Relaxed structures from a DFT study of the reaction Si-O + HF → Si-F + H-O of one molecule with one Si-O bond in organosilicate glass (SiCOH) with CH2 as a quarter of its bridges (modelled as Si32C16O48H32)

They can include metastable forms, forms that only their symmetry keeps from distorting, and reference structures, such as a clean host or a free molecule. Many lattices were held, and may come from another functional. Learned potentials proposed many of the starting structures, and made any amorphous part.

A cell of the film after the reaction (16 C, 1 F, 33 H, 48 O and 32 Si atoms), relaxed in r2SCAN+rVV10:
130
Lattice="11.8382 0.1619 0.2626 0.1612 11.999 0.07 0.2624 0.0721 12.0268" pbc="T T T"
H 10.013 9.921 0.344
O 8.329 3.94 0.511
O 8.403 6.555 0.758
H 1.308 0.789 0.922
O 4.879 1.405 0.854
O 2.582 9.762 1.027
H 7.615 11.552 1.143
Si 8.74 8.075 1.29
H 4.208 3.864 1.351
Si 8.177 5.159 1.58
Si 6.109 9.694 1.582
H 7.44 2.492 1.787
O 7.341 8.667 1.893
C 6.843 11.358 1.898
H 11.017 7.851 2.008
H 1.193 4.889 2.107
Si 5.73 0.905 2.164
O 6.715 5.103 2.267
C 4.173 4.081 2.426
H 10.409 4.754 2.387
H 4.009 5.17 2.51
O 4.804 9.451 2.527
Si 3.181 9.656 2.53
H 2.57 7.383 2.595
C 10.081 7.988 2.569
C 6.798 2.306 2.652
H 0.339 3.487 2.769
H 7.398 11.191 2.838
O 2.448 1.72 2.895
C 9.472 5.04 2.885
C 1.116 4.231 2.983
Si 5.916 3.897 3.097
H 1.249 8.405 3.129
H 10.165 8.944 3.103
Si 2.718 3.312 3.258
C 2.325 8.222 3.265
O 2.773 11.05 3.257
O 4.744 0.591 3.438
H 7.464 2.016 3.471
H 9.243 4.236 3.598
Si 3.146 0.48 3.721
Si 9.869 6.623 3.777
Si 0.674 5.19 4.499
O 11.247 6.365 4.62
O 8.668 7.152 4.75
O 3.082 3.358 4.855
C 6.088 4.253 4.931
O 1.955 6.072 4.949
H 7.067 4.759 4.981
Si 2.533 7.581 4.966
H 7.038 1.212 5.196
H 5.357 5.037 5.177
O 4.098 7.496 5.387
C 2.774 0.651 5.503
H 1.699 0.47 5.643
O 0.353 4.131 5.691
H 8.738 10.885 5.682
H 8.351 2.131 5.935
C 7.357 1.701 6.129
Si 3.194 2.331 6.114
O 1.736 8.483 6.051
H 3.454 11.874 6.136
O 6.509 7.108 6.258
Si 8.115 7.082 6.264
Si 6.148 3.087 6.39
Si 5.082 7.752 6.635
H 9.919 11.765 6.63
O 4.69 2.42 6.713
C 9.02 11.132 6.717
F 8.718 5.702 6.769
O 5.189 9.341 6.913
O 11.087 9.156 7.032
O 8.616 8.324 7.148
O 2.142 2.868 7.232
Si 0.961 3.966 7.176
Si 7.553 0.302 7.317
Si 0.78 8.897 7.277
Si 9.589 9.565 7.516
O 6.267 11.575 7.593
O 6.577 3.947 7.713
O 1.55 5.382 7.716
O 1.209 10.383 7.766
O 4.462 7.059 7.954
Si 5.169 10.499 8.047
O 3.704 11.162 8.181
O 11.601 3.664 8.411
O 0.909 7.808 8.486
O 8.039 0.856 8.78
O 7.387 6.118 8.94
Si 2.222 11.036 8.863
Si 1.335 6.323 9.023
Si 6.588 4.718 9.116
O 9.621 9.707 9.138
O 1.575 0.537 9.206
Si 4.337 6.501 9.464
O 5.505 9.892 9.497
H 3.742 2.486 9.639
O 5.049 5.051 9.582
H 7.544 6.766 9.645
O 2.76 6.416 9.827
Si 11.471 3.911 10.011
H 10.936 6.246 10.234
H 2.847 9.076 10.23
Si 7.578 0.627 10.311
O 7.268 3.805 10.262
O 7.551 8.543 10.322
C 2.206 9.956 10.348
O 5.989 0.855 10.448
O 9.932 3.599 10.363
C 11.883 5.704 10.381
O 0.618 2.708 10.511
O 5.077 7.511 10.505
H 1.181 9.582 10.472
Si 8.766 9.647 10.507
Si 1.706 1.486 10.556
Si 5.97 8.852 10.622
C 3.432 2.203 10.655
O 8.122 11.11 10.821
Si 8.545 3.292 11.101
H 3.406 3.137 11.232
O 8.364 1.679 11.277
Si 4.671 1.038 11.383
H 12.154 5.829 11.438
H 10.581 8.465 11.563
O 4.154 11.57 11.583
Si 2.686 10.902 11.841
C 9.776 9.121 11.928
C 1.372 0.346 11.999
O 5.867 9.463 12.094
H 0.478 12.04 12.063

A cell of the film with the gas or its products, at a minimum along the reaction's path (16 C, 1 F, 33 H, 48 O and 32 Si atoms), relaxed in r2SCAN+rVV10:
130
Lattice="11.7516 0.0653 0.281 0.067 12.158 -0.0849 0.2799 -0.0834 11.991" pbc="T T T"
H 5.292 3.336 0.164
H 4.829 8.034 0.168
C 4.571 11.614 0.194
H 5.17 0.325 0.361
Si 2.835 6.614 0.536
O 2.001 0.593 0.653
C 4.606 7.107 0.713
Si 8.191 7.244 0.756
C 5.34 4.121 0.931
O 7.28 10.431 0.933
Si 1.729 2.127 1.073
O 1.75 7.665 1.164
O 0.184 10.875 1.151
O 2.725 5.216 1.394
H 6.189 3.875 1.583
O 9.473 6.649 1.551
Si 10.331 11.169 1.57
H 9.501 1.339 1.755
H 4.786 7.304 1.775
O 7.216 7.985 1.85
O 0.377 2.222 1.91
O 3.017 2.68 1.874
Si 3.789 4.112 1.94
Si 4.246 10.985 1.907
O 2.712 10.504 2.049
Si 6.773 9.51 2.17
O 5.18 9.693 2.288
C 9.866 0.617 2.499
O 9.791 9.894 2.463
Si 1.157 10.713 2.467
Si 1.17 7.77 2.683
O 4.602 12.132 2.999
Si 10.065 6.508 3.067
O 11.653 6.844 3.097
O 0.715 9.267 3.095
H 9.051 0.446 3.216
Si 11.35 1.387 3.34
O 4.162 4.406 3.5
O 9.859 4.953 3.523
O 7.474 9.888 3.586
C 0.826 12.134 3.598
O 2.394 7.374 3.666
Si 9.046 9.458 3.84
H 1.701 0.455 3.981
C 9.171 7.65 4.219
H 8.143 7.274 4.313
H 0.405 11.743 4.536
Si 4.641 0.467 4.616
O 4.192 2.031 4.633
H 0.408 2.778 4.664
H 4.975 6.797 4.744
C 11.107 2.569 4.756
Si 4.71 3.544 4.756
O 6.337 3.562 4.803
H 7.083 0.737 4.929
Si 10.143 4.136 4.907
O 9.582 10.351 5.087
Si 2.615 7.084 5.242
H 9.653 7.518 5.197
H 6.564 11.316 5.355
O 3.588 11.847 5.447
C 6.268 0.232 5.462
O 1.791 5.713 5.542
H 10.811 1.978 5.634
O 8.758 3.775 5.664
C 4.399 6.977 5.663
O 10.929 5.215 5.863
H 4.72 7.948 6.06
Si 7.225 3.806 6.18
O 4.235 4.211 6.155
O 1.961 8.25 6.184
H 7.159 6.275 6.397
Si 0.531 5.281 6.462
O 11.157 8.896 6.649
Si 10.124 10.146 6.601
Si 4.842 5.597 6.816
O 2.035 1.418 6.874
C 6.7 5.431 6.929
Si 3.171 0.267 7.014
O 0.893 3.81 7.011
O 10.935 11.506 6.986
Si 6.154 0.85 7.227
Si 0.692 8.274 7.199
H 7.879 9.424 7.311
C 6.949 2.505 7.489
O 4.55 0.89 7.613
Si 1.009 2.374 7.675
C 0.332 6.556 7.788
C 8.759 9.842 7.818
O 2.671 11.234 7.85
H 7.943 2.296 7.914
O 11.287 1.76 8.017
H 7.043 5.476 7.97
O 6.921 11.969 8.205
H 6.385 2.979 8.307
O 4.108 5.751 8.267
Si 10.888 0.252 8.43
O 1.024 9.264 8.447
H 11.093 6.563 8.537
H 9.125 9.056 8.493
H 1.072 6.321 8.565
Si 8.232 11.289 8.856
O 9.396 0.208 9.047
Si 1.598 10.706 8.955
O 0.337 11.74 9.054
O 1.529 2.57 9.178
Si 4.053 5.299 9.822
O 3.776 3.696 9.964
Si 2.681 2.563 10.279
H 2.61 7.227 10.259
O 3.403 1.12 10.401
H 3.216 9.779 10.444
O 7.897 10.81 10.374
O 5.535 5.534 10.466
H 8.419 8.008 10.501
H 1.773 5.723 10.645
C 2.44 10.548 10.578
C 2.738 6.241 10.73
H 10.029 8.232 11.185
H 1.731 10.153 11.318
F 11.013 2.049 11.362
C 8.957 8.34 11.399
Si 3.271 12.015 11.365
H 11.829 2.503 11.491
H 5.398 10.79 11.592
O 1.85 2.881 11.66
Si 8.599 10.145 11.678
Si 5.963 5.651 12.054
O 7.564 5.97 12.115
O 9.962 10.938 12.074

A cell of the film with the gas or its products, at a minimum along the reaction's path (16 C, 1 F, 33 H, 48 O and 32 Si atoms), relaxed in r2SCAN+rVV10:
130
Lattice="11.7516 0.0653 0.281 0.067 12.158 -0.0849 0.2799 -0.0834 11.991" pbc="T T T"
H 5.166 3.324 0.182
O 7.246 6.02 0.17
H 4.821 8.018 0.155
C 4.566 11.637 0.192
H 5.178 0.338 0.351
Si 2.813 6.62 0.564
O 2.035 0.663 0.681
C 4.588 7.105 0.72
Si 8.15 7.23 0.769
O 7.27 10.433 0.913
C 5.266 4.098 0.956
Si 1.721 2.199 1.086
O 0.183 10.881 1.132
O 1.743 7.693 1.186
O 2.698 5.259 1.473
Si 10.33 11.179 1.542
H 6.121 3.809 1.581
O 9.443 6.658 1.562
H 9.458 1.337 1.736
H 4.776 7.319 1.777
O 0.332 2.275 1.869
O 7.187 7.997 1.855
Si 4.232 11.019 1.907
O 2.937 2.723 2.03
Si 3.741 4.134 2.012
O 2.703 10.524 2.037
Si 6.758 9.529 2.162
O 5.169 9.728 2.29
O 9.791 9.908 2.449
C 9.847 0.622 2.473
Si 1.149 10.739 2.455
Si 1.152 7.798 2.701
O 4.504 0.008 3.091
Si 10.044 6.53 3.077
O 11.628 6.879 3.103
O 0.709 9.302 3.105
H 9.048 0.437 3.204
Si 11.332 1.423 3.296
O 4.178 4.464 3.55
O 9.84 4.98 3.55
C 0.751 0.02 3.646
O 7.47 9.92 3.569
O 2.355 7.394 3.706
Si 9.04 9.484 3.823
H 1.695 0.508 3.924
C 9.15 7.68 4.221
H 8.119 7.31 4.316
H 0.408 11.803 4.51
Si 4.615 0.504 4.622
O 4.202 2.076 4.661
C 11.089 2.581 4.74
H 0.393 2.774 4.656
H 4.969 6.816 4.735
Si 4.719 3.588 4.797
O 6.348 3.597 4.837
H 7.056 0.75 4.926
Si 10.141 4.154 4.925
O 9.577 10.381 5.069
H 9.631 7.55 5.2
Si 2.616 7.106 5.275
H 6.533 11.331 5.356
C 6.242 0.248 5.463
O 3.547 11.904 5.455
H 10.787 1.972 5.604
O 1.803 5.736 5.611
O 8.769 3.797 5.709
C 4.41 7.008 5.661
O 10.948 5.224 5.875
H 4.734 7.986 6.04
Si 7.232 3.831 6.216
O 4.253 4.249 6.202
O 1.979 8.274 6.233
H 7.192 6.297 6.436
Si 0.522 5.317 6.508
O 11.168 8.915 6.613
Si 10.126 10.154 6.574
Si 4.857 5.649 6.839
O 2.036 1.506 6.901
Si 3.145 0.328 7.022
C 6.715 5.461 6.964
O 10.953 11.507 6.971
O 0.872 3.871 7.125
Si 6.137 0.864 7.229
Si 0.682 8.309 7.208
H 7.892 9.417 7.288
C 6.938 2.515 7.51
O 4.538 0.903 7.628
Si 0.99 2.413 7.733
C 0.289 6.609 7.812
C 8.766 9.848 7.796
O 2.596 11.307 7.85
H 7.925 2.303 7.95
O 11.268 1.778 7.999
H 7.047 5.504 8.01
O 6.9 11.961 8.192
H 6.359 2.983 8.322
O 4.126 5.864 8.283
Si 10.851 0.275 8.384
H 11.032 6.631 8.521
H 9.137 9.068 8.475
O 0.973 9.326 8.451
H 0.995 6.37 8.619
Si 8.214 11.285 8.834
O 9.365 0.228 9.008
Si 1.565 10.751 8.968
O 1.442 2.508 9.266
O 12.014 11.842 9.375
O 3.729 3.711 9.79
Si 4.031 5.313 9.809
Si 2.674 2.598 10.287
H 2.566 7.207 10.291
O 3.409 1.154 10.393
O 7.902 10.801 10.353
O 5.505 5.495 10.491
H 8.322 7.982 10.508
H 3.171 9.837 10.456
C 2.403 10.614 10.591
H 1.756 5.688 10.682
C 2.714 6.221 10.758
H 11.633 0.473 10.929
H 9.959 8.171 11.136
H 1.698 10.219 11.336
C 8.898 8.307 11.385
Si 3.268 12.074 11.377
H 5.377 10.801 11.592
F 11.474 1.065 11.655
O 2.047 3.013 11.721
Si 8.585 10.12 11.662
O 9.963 10.893 12.046
Si 5.921 5.624 12.082

A cell of the film with the gas or its products, at a minimum along the reaction's path (16 C, 1 F, 33 H, 48 O and 32 Si atoms), relaxed in r2SCAN+rVV10:
130
Lattice="11.7516 0.0653 0.281 0.067 12.158 -0.0849 0.2799 -0.0834 11.991" pbc="T T T"
H 5.312 3.205 0.13
O 1.813 0.901 0.206
O 9.562 11.065 0.227
Si 2.817 6.499 0.33
C 4.464 11.739 0.26
H 5.056 0.448 0.485
F 0.606 3.234 0.542
C 4.569 7.021 0.478
Si 8.068 7.186 0.737
C 5.314 4.027 0.858
O 1.726 7.548 0.967
O 7.163 10.39 1.011
Si 1.515 2.095 1.24
O 2.71 5.192 1.315
H 6.153 3.849 1.545
H 4.739 7.251 1.534
O 9.294 6.519 1.559
O 11.833 11.011 1.564
Si 10.216 11.157 1.72
Si 3.741 4.046 1.847
O 7.04 7.895 1.806
O 2.868 2.67 1.911
Si 4.161 11.039 1.943
H 9.486 1.361 2.102
O 2.592 10.719 2.145
Si 6.611 9.415 2.185
O 5.015 9.661 2.257
O 0.553 1.591 2.376
Si 1.135 7.579 2.489
O 9.7 9.834 2.554
Si 1.036 10.609 2.582
C 9.745 0.528 2.77
O 11.59 6.692 2.873
O 0.706 9.063 2.933
Si 10.01 6.376 3.018
O 4.682 12.127 3.03
H 8.872 0.34 3.407
O 4.184 4.395 3.384
O 9.884 4.825 3.53
O 2.294 7.139 3.527
O 7.327 9.7 3.618
Si 11.257 1.061 3.743
Si 8.915 9.335 3.887
C 0.553 11.691 3.994
C 9.164 7.525 4.217
H 8.158 7.103 4.359
H 4.885 6.94 4.51
H 1.458 12.094 4.465
Si 4.669 0.514 4.627
O 4.234 2.079 4.624
Si 4.748 3.599 4.671
O 6.38 3.591 4.72
H 0.409 2.623 4.836
Si 10.172 4.048 4.942
H 7.107 0.744 4.974
C 11.095 2.445 4.971
H 11.813 11.142 5.027
Si 2.544 7.03 5.123
H 9.684 7.413 5.179
O 9.349 10.237 5.17
H 6.558 11.338 5.417
O 3.566 11.923 5.418
C 6.279 0.258 5.506
C 4.355 7.088 5.461
O 1.826 5.647 5.611
O 8.775 3.742 5.692
H 4.614 8.088 5.829
H 10.76 2.021 5.927
O 10.984 5.139 5.86
O 4.302 4.345 6.038
O 1.813 8.232 5.967
Si 7.222 3.854 6.123
H 7.268 6.32 6.148
Si 0.538 5.262 6.518
Si 4.909 5.765 6.625
C 6.76 5.55 6.742
O 11.089 9.021 6.722
Si 9.956 10.175 6.671
O 2.001 1.494 6.876
Si 3.147 0.343 6.98
O 10.672 11.614 6.974
Si 0.666 8.304 7.12
Si 6.141 0.925 7.251
O 0.866 3.861 7.257
C 6.882 2.611 7.476
H 7.763 9.423 7.507
O 4.525 0.962 7.574
C 0.259 6.613 7.743
Si 1.013 2.376 7.812
H 7.093 5.671 7.782
O 2.642 11.303 7.796
H 7.856 2.459 7.969
C 8.659 9.874 7.953
O 4.261 6.045 8.1
O 11.289 1.761 8.176
H 6.248 3.104 8.227
O 6.895 12.082 8.282
H 10.986 6.649 8.415
O 1.175 9.222 8.365
Si 10.805 0.249 8.47
H 0.928 6.417 8.59
H 9.073 9.122 8.64
Si 1.612 10.7 8.897
O 3.956 3.651 9.044
Si 8.162 11.351 8.968
O 9.358 0.234 9.194
O 1.629 2.409 9.308
O 12.008 11.67 9.269
Si 4.136 5.232 9.503
Si 3.118 2.574 9.922
H 2.625 7.049 10.04
O 3.75 1.114 10.202
O 5.548 5.314 10.316
H 1.801 5.544 10.365
H 3.257 9.886 10.421
C 2.763 6.057 10.504
H 8.43 8.053 10.525
C 2.47 10.65 10.516
O 7.809 10.86 10.481
Si 3.215 0.011 11.323
H 9.987 8.268 11.316
H 1.779 10.293 11.294
O 3.036 3.338 11.354
C 8.903 8.36 11.467
H 2.211 3.799 11.564
H 5.326 10.953 11.642
Si 8.507 10.159 11.775
Si 5.922 5.525 11.905
H 5.092 7.836 11.886
O 7.506 5.924 11.991

A cell of the film after the reaction (16 C, 1 F, 33 H, 48 O and 32 Si atoms), relaxed in r2SCAN+rVV10:
130
Lattice="11.7516 0.0653 0.281 0.067 12.158 -0.0849 0.2799 -0.0834 11.991" pbc="T T T"
H 5.322 3.212 0.111
O 1.816 0.892 0.209
O 9.561 11.068 0.232
Si 2.819 6.488 0.327
C 4.461 11.727 0.256
H 5.059 0.433 0.474
C 4.568 7.019 0.473
F 0.615 3.213 0.597
Si 8.066 7.195 0.731
C 5.332 4.031 0.84
O 1.723 7.532 0.962
O 7.161 10.397 1.021
Si 1.55 2.076 1.262
O 2.722 5.18 1.312
H 6.178 3.852 1.517
H 4.738 7.243 1.53
O 9.292 6.528 1.555
O 11.835 11.009 1.564
Si 10.22 11.175 1.721
Si 3.766 4.042 1.837
O 7.035 7.898 1.8
O 2.917 2.653 1.898
Si 4.157 11.038 1.944
H 9.558 1.401 2.059
Si 6.603 9.415 2.187
O 2.588 10.729 2.159
O 5.007 9.656 2.254
O 0.638 1.555 2.432
Si 1.133 7.568 2.483
O 9.696 9.871 2.58
Si 1.031 10.604 2.587
C 9.774 0.567 2.741
O 11.586 6.686 2.869
O 0.708 9.053 2.921
Si 10.003 6.381 3.016
O 4.692 12.124 3.026
H 8.881 0.418 3.361
O 4.206 4.395 3.374
O 9.87 4.83 3.53
O 2.292 7.127 3.522
O 7.314 9.695 3.621
Si 11.275 1.059 3.752
Si 8.904 9.346 3.898
C 0.517 11.657 4.01
C 9.163 7.535 4.214
H 8.158 7.112 4.361
H 4.885 6.944 4.506
H 1.408 12.027 4.531
Si 4.671 0.514 4.623
O 4.242 2.08 4.618
Si 4.759 3.598 4.665
O 6.39 3.59 4.724
H 0.411 2.632 4.848
Si 10.172 4.054 4.94
H 7.107 0.745 4.974
C 11.099 2.451 4.97
H 11.734 11.09 4.996
Si 2.543 7.029 5.119
H 9.688 7.421 5.174
O 9.312 10.235 5.198
H 6.561 11.339 5.416
O 3.563 11.927 5.412
C 6.28 0.258 5.506
C 4.354 7.09 5.457
O 1.831 5.646 5.613
O 8.781 3.746 5.702
O 10.989 5.147 5.85
H 4.613 8.091 5.827
H 10.754 2.028 5.924
O 4.304 4.345 6.028
O 1.804 8.233 5.954
Si 7.226 3.856 6.129
H 7.268 6.322 6.158
Si 0.538 5.265 6.515
Si 4.905 5.765 6.62
C 6.757 5.551 6.747
O 11.078 9.016 6.715
Si 9.943 10.171 6.687
O 1.998 1.498 6.868
Si 3.144 0.348 6.974
O 10.664 11.609 6.983
Si 0.66 8.306 7.11
Si 6.139 0.926 7.251
O 0.858 3.862 7.255
C 6.885 2.609 7.478
O 4.522 0.966 7.569
H 7.778 9.387 7.565
C 0.263 6.616 7.74
Si 1.008 2.376 7.806
H 7.084 5.671 7.789
O 2.637 11.311 7.793
H 7.859 2.451 7.968
C 8.667 9.871 7.988
O 4.248 6.039 8.091
O 11.285 1.761 8.171
H 6.254 3.101 8.234
O 6.889 12.081 8.284
H 10.995 6.649 8.425
O 1.169 9.229 8.351
Si 10.8 0.251 8.473
H 0.944 6.424 8.579
H 9.108 9.149 8.689
Si 1.608 10.703 8.891
O 3.958 3.645 9.048
Si 8.157 11.359 8.979
O 9.353 0.244 9.198
O 1.626 2.406 9.301
O 12.004 11.674 9.273
Si 4.133 5.229 9.497
Si 3.112 2.57 9.921
H 2.627 7.044 10.042
O 3.745 1.109 10.2
O 5.549 5.323 10.303
H 1.799 5.54 10.36
H 3.246 9.876 10.417
C 2.762 6.05 10.501
H 8.403 8.07 10.528
C 2.463 10.644 10.511
O 7.8 10.882 10.495
Si 3.213 0.002 11.32
H 9.975 8.28 11.291
H 1.768 10.292 11.287
O 3.022 3.33 11.352
C 8.894 8.374 11.463
H 2.197 3.787 11.572
H 5.318 10.933 11.643
Si 8.501 10.171 11.782
Si 5.927 5.533 11.891
H 5.084 7.84 11.888
O 7.51 5.936 11.975

A cell of the film with the gas or its products, at a minimum along the reaction's path (16 C, 1 F, 33 H, 48 O and 32 Si atoms), relaxed in r2SCAN+rVV10:
130
Lattice="11.8382 0.1619 0.2626 0.1612 11.999 0.07 0.2624 0.0721 12.0268" pbc="T T T"
H 9.082 1.157 0.313
C 9.432 9.178 0.273
O 8.126 4.071 0.463
O 4.799 1.434 0.817
H 9.799 10.095 0.759
H 1.436 0.957 0.866
O 8.392 6.619 0.927
F 9.575 0.749 1.019
O 2.438 9.839 0.953
H 7.46 11.525 1.063
H 4.132 3.88 1.356
Si 5.914 9.697 1.546
Si 8.091 5.191 1.649
Si 8.551 8.124 1.56
H 7.295 2.487 1.71
C 6.705 11.34 1.836
O 7.048 8.611 1.95
Si 5.619 0.894 2.135
H 1.122 4.879 2.115
O 6.633 5.13 2.346
C 4.099 4.081 2.434
H 10.332 4.827 2.466
H 3.934 5.168 2.536
H 2.483 7.384 2.467
O 4.609 9.506 2.486
Si 2.993 9.685 2.462
C 6.702 2.293 2.61
H 0.27 3.48 2.787
H 7.292 11.164 2.755
O 2.352 1.721 2.868
C 1.052 4.22 2.99
C 9.366 4.971 2.97
H 1.106 8.318 3.039
H 10.552 8.348 2.957
Si 5.837 3.878 3.102
C 2.194 8.198 3.148
C 9.513 8.054 3.163
O 2.581 11.053 3.229
Si 2.646 3.299 3.253
O 4.614 0.556 3.39
H 7.412 1.998 3.389
H 9.188 4.059 3.556
Si 3.012 0.46 3.685
H 9.109 8.834 3.823
Si 9.655 6.441 4.099
Si 0.643 5.191 4.499
O 11.212 6.349 4.595
O 3.019 3.314 4.851
O 1.926 6.091 4.912
Si 2.475 7.61 4.855
C 6.035 4.12 4.952
H 7.006 4.638 5.028
H 6.918 0.775 5.09
H 5.285 4.852 5.292
O 4.051 7.575 5.263
O 8.711 6.398 5.445
C 2.616 0.612 5.464
H 1.531 0.472 5.56
H 8.258 1.812 5.598
O 0.337 4.159 5.723
C 7.297 1.385 5.923
O 1.695 8.563 5.903
H 8.936 10.685 5.857
Si 3.112 2.259 6.09
O 6.512 7.607 6.137
H 3.249 11.796 6.086
Si 6.125 2.789 6.257
Si 4.989 7.985 6.503
O 4.638 2.223 6.627
Si 7.909 7.018 6.709
O 4.83 9.563 6.812
H 10.016 11.642 6.842
C 9.123 10.996 6.898
O 2.119 2.853 7.236
Si 0.988 4.008 7.192
O 11.169 9.055 7.234
Si 7.601 0.185 7.301
Si 0.916 8.941 7.257
O 8.719 8.218 7.411
O 6.717 3.45 7.627
O 1.665 5.407 7.666
O 1.316 10.466 7.658
O 6.335 11.476 7.68
O 4.538 7.205 7.841
Si 9.691 9.462 7.772
O 7.607 5.907 7.853
Si 5.078 10.568 8.063
O 3.73 11.421 8.304
O 1.307 7.886 8.433
O 11.629 3.822 8.488
Si 6.868 4.684 8.625
O 8.06 0.924 8.696
Si 2.196 11.18 8.833
Si 1.589 6.372 8.97
O 1.473 0.658 9.164
O 5.396 5.12 9.16
Si 4.574 6.504 9.293
H 3.885 2.309 9.424
O 9.823 9.646 9.393
O 5.391 9.77 9.422
O 3.031 6.294 9.74
O 7.723 4.212 9.91
Si 11.659 4.118 10.092
Si 7.676 0.733 10.248
H 11.184 6.481 10.189
H 2.761 9.2 10.172
C 2.13 10.086 10.297
C 12.104 5.905 10.37
O 5.329 7.396 10.413
O 7.61 8.771 10.394
H 1.097 9.734 10.419
O 6.094 0.837 10.488
Si 1.797 1.602 10.492
C 3.57 2.192 10.47
O 0.872 2.942 10.511
Si 6.007 8.852 10.588
O 10.202 3.794 10.678
Si 8.874 9.749 10.714
H 3.614 3.192 10.92
O 8.376 11.304 10.862
Si 8.666 3.552 11.025
O 8.421 1.92 11.115
H 0.546 5.914 11.155
Si 4.71 1.033 11.326
O 4.16 11.58 11.523
Si 2.646 11.007 11.786
H 0.364 0.285 11.997
C 1.437 0.515 11.958
H 10.593 8.664 12.046
O 5.716 9.441 12.048

A cell of the film with the gas or its products, at a minimum along the reaction's path (16 C, 1 F, 33 H, 48 O and 32 Si atoms), relaxed in r2SCAN+rVV10:
130
Lattice="11.8382 0.1619 0.2626 0.1612 11.999 0.07 0.2624 0.0721 12.0268" pbc="T T T"
C 9.373 9.048 0.3
O 8.257 3.933 0.427
O 4.797 1.241 0.847
H 9.695 9.989 0.768
H 1.061 1.076 0.879
O 8.377 6.502 0.917
O 1.981 9.968 1.093
H 7.558 11.379 1.255
H 4.14 3.719 1.36
Si 5.868 9.638 1.473
Si 8.13 5.058 1.621
Si 8.444 8.006 1.56
H 7.303 2.369 1.705
O 6.902 8.445 1.874
C 6.728 11.198 1.946
H 1.152 4.814 2.112
Si 5.643 0.771 2.166
O 4.453 9.525 2.237
O 6.657 4.977 2.271
C 4.12 3.972 2.427
H 2.655 7.354 2.418
Si 2.851 9.707 2.439
H 10.36 4.744 2.475
H 3.981 5.066 2.476
C 6.724 2.179 2.614
H 0.29 3.444 2.827
H 7.182 10.952 2.92
O 2.364 1.664 2.961
C 1.079 4.184 3.009
C 9.385 4.883 2.965
H 1.152 8.091 2.97
H 10.372 8.409 3.01
Si 5.86 3.764 3.082
C 2.245 8.123 3.087
C 9.369 7.994 3.181
Si 2.665 3.253 3.294
O 4.642 0.483 3.443
H 7.426 1.896 3.405
O 2.593 11.002 3.382
H 9.213 3.984 3.572
Si 3.051 0.419 3.787
H 8.861 8.693 3.861
Si 9.636 6.377 4.072
Si 0.645 5.203 4.482
O 11.209 6.345 4.52
Si 2.517 7.619 4.815
O 3.05 3.335 4.887
C 6.086 4.06 4.917
O 1.903 6.127 4.901
H 7.063 4.57 4.967
H 6.96 0.7 5.189
H 5.349 4.81 5.248
O 4.073 7.511 5.294
O 8.715 6.306 5.428
C 2.708 0.642 5.575
H 1.633 0.462 5.709
H 8.285 1.76 5.69
O 0.325 4.205 5.734
O 1.732 8.695 5.747
C 7.321 1.338 6.009
H 9.209 10.89 6.013
O 6.594 7.694 6.084
Si 3.148 2.324 6.163
H 3.38 11.859 6.21
Si 6.181 2.787 6.279
Si 5.05 7.952 6.499
O 4.67 2.337 6.73
Si 7.971 7.044 6.664
O 4.723 9.501 6.84
C 9.236 11.061 7.102
Si 1.015 4.134 7.193
Si 1.08 9.057 7.173
O 2.109 2.938 7.268
O 8.859 8.241 7.269
O 11.315 9.07 7.312
H 10.082 11.756 7.251
Si 7.583 0.152 7.418
O 1.754 5.537 7.538
O 6.89 3.496 7.564
O 1.399 10.595 7.599
O 6.316 11.377 7.593
O 4.8 7.085 7.833
Si 9.808 9.436 7.806
O 7.682 5.986 7.858
Si 5.076 10.494 8.082
O 1.733 8.043 8.27
O 3.764 11.351 8.479
O 11.681 4.118 8.564
Si 7.066 4.683 8.608
Si 1.84 6.518 8.828
O 7.84 0.854 8.886
Si 2.177 11.255 8.881
O 1.503 0.77 9.172
O 5.62 5.042 9.25
Si 4.762 6.403 9.292
O 5.528 9.613 9.339
O 9.889 9.434 9.441
H 3.853 2.43 9.639
O 3.213 6.166 9.617
O 8.007 4.176 9.816
Si 11.829 4.527 10.144
C 0.593 6.098 10.069
H 11.51 6.843 10.216
H 2.465 9.274 10.296
H 0.795 9.856 10.302
C 1.845 10.176 10.338
O 5.733 0.416 10.409
Si 7.34 0.401 10.36
O 7.66 8.434 10.376
Si 1.688 1.734 10.521
O 0.827 3.132 10.525
O 5.325 7.316 10.498
C 3.488 2.2 10.649
Si 6.078 8.735 10.557
F 9.736 2.401 10.715
Si 8.856 9.493 10.694
O 8.166 10.96 10.746
O 10.377 4.756 10.817
Si 9.072 3.85 10.952
H 0.99 6.292 11.072
H 3.576 3.126 11.232
Si 4.526 0.874 11.404
O 7.721 1.367 11.609
O 3.817 11.53 11.706
H 8.657 1.39 11.838
C 1.127 0.656 11.944
O 5.809 9.522 11.923
Si 2.261 11.079 11.871
H 11.882 0.651 12.12
H 10.557 8.542 12.154
